Relaxed structures: Fm-3m Fe3Si(100) on Cmcm AgCuS(010)

2 cells of Fe3Si(100) on 1 of AgCuS(010), with [011] along [100]; the film is strained by +2.3% and −0.8% in the plane and −0.8% along its normal. The learned potential PET-MAD placed the film on the substrate, for up to three pairs of terminations. DFT then relaxed up to 6 Å on each side of the interface, with the rest of the substrate held and the rest of the film rigid, and the same atoms of each slab alone.

The interface (14 Ag, 14 Cu, 30 Fe, 14 S and 10 Si atoms), relaxed in r2SCAN+rVV10:
82
Lattice="3.9339 0 0 0 8.1124 0 0 0 50.4" pbc="T T F"
S 0.013 6.081 7.068
Cu 1.98 6.078 8.125
Ag 0.013 4.114 8.489
Ag 0.008 8.044 8.493
Cu 1.973 2.011 9.019
S 0.005 2.028 9.774
S 1.974 6.084 10.47
Cu 0.008 6.078 11.549
Ag 1.974 4.082 11.872
Ag 1.966 8.078 11.886
Cu 3.933 2.024 12.097
S 1.967 2.028 13.19
S 0 6.084 13.827
Cu 1.967 6.084 14.912
Ag 0 0 15.188
Ag 0 4.056 15.188
Cu 1.967 2.028 15.464
S 0 2.028 16.55
S 1.967 6.084 17.186
Cu 0 6.084 18.271
Ag 1.967 0 18.547
Ag 1.967 4.056 18.547
Cu 0 2.028 18.824
S 1.967 2.028 19.909
S 0 6.084 20.545
Cu 1.967 6.084 21.631
Ag 0 0 21.907
Ag 0 4.056 21.907
Cu 1.967 2.028 22.183
S 0 2.028 23.268
S 1.967 6.084 23.904
Cu 0.008 6.111 25.018
Ag 2.044 4.125 25.352
Ag 1.869 8.093 25.364
Cu 0.059 2.06 25.518
S 2.024 2.113 26.716
S 3.847 6.367 27.256
Cu 3.546 0.457 27.455
Ag 1.835 3.434 28.87
Ag 1.833 6.945 28.897
Cu 3.807 5.154 29.234
S 3.827 1.164 29.701
Fe 1.857 1.062 30.874
Fe 3.808 3.252 30.861
Fe 1.837 5.138 30.895
Fe 3.804 7.136 30.876
Fe 3.816 1.101 32.391
Si 1.841 3.114 32.437
Fe 3.805 5.17 32.413
Si 1.84 7.162 32.463
Fe 1.846 1.097 33.758
Fe 3.808 3.138 33.757
Fe 1.839 5.149 33.789
Fe 3.808 7.185 33.782
Si 3.811 1.107 35.166
Fe 1.842 3.123 35.172
Si 3.807 5.153 35.186
Fe 1.841 7.184 35.179
Fe 1.842 1.099 36.57
Fe 3.808 3.127 36.57
Fe 1.842 5.155 36.57
Fe 3.808 7.183 36.57
Fe 3.808 1.099 37.961
Si 1.842 3.127 37.961
Fe 3.808 5.155 37.961
Si 1.842 7.183 37.961
Fe 1.842 1.099 39.351
Fe 3.808 3.127 39.351
Fe 1.842 5.155 39.351
Fe 3.808 7.183 39.351
Si 3.808 1.099 40.742
Fe 1.842 3.127 40.742
Si 3.808 5.155 40.742
Fe 1.842 7.183 40.742
Fe 1.842 1.099 42.133
Fe 3.808 3.127 42.133
Fe 1.842 5.155 42.133
Fe 3.808 7.183 42.133
Fe 3.808 1.099 43.524
Si 1.842 3.127 43.524
Fe 3.808 5.155 43.524
Si 1.842 7.183 43.524

The strained slab of Fm-3m Fe3Si(100) alone (30 Fe and 10 Si atoms), relaxed in r2SCAN+rVV10:
40
Lattice="3.9339 0 0 0 8.1124 0 0 0 25.6" pbc="T T F"
Fe 1.85 1.095 6.486
Fe 3.777 3.077 6.482
Fe 1.849 5.156 6.485
Fe 3.78 7.135 6.482
Fe 3.802 1.069 7.963
Si 1.822 3.111 7.999
Fe 3.801 5.125 7.963
Si 1.823 7.167 8.001
Fe 3.796 3.1 9.342
Fe 3.796 7.155 9.342
Fe 1.833 1.075 9.351
Fe 1.833 5.131 9.351
Si 3.799 1.072 10.73
Fe 1.83 3.102 10.728
Si 3.798 5.128 10.73
Fe 1.83 7.158 10.728
Fe 1.83 1.074 12.105
Fe 3.797 3.103 12.105
Fe 1.83 5.131 12.105
Fe 3.797 7.159 12.105
Fe 3.797 1.074 13.495
Si 1.83 3.103 13.495
Fe 3.797 5.131 13.495
Si 1.83 7.159 13.495
Fe 1.83 1.074 14.886
Fe 3.797 3.103 14.886
Fe 1.83 5.131 14.886
Fe 3.797 7.159 14.886
Si 3.797 1.074 16.277
Fe 1.83 3.103 16.277
Si 3.797 5.131 16.277
Fe 1.83 7.159 16.277
Fe 1.83 1.074 17.668
Fe 3.797 3.103 17.668
Fe 1.83 5.131 17.668
Fe 3.797 7.159 17.668
Fe 3.797 1.074 19.058
Si 1.83 3.103 19.058
Fe 3.797 5.131 19.058
Si 1.83 7.159 19.058
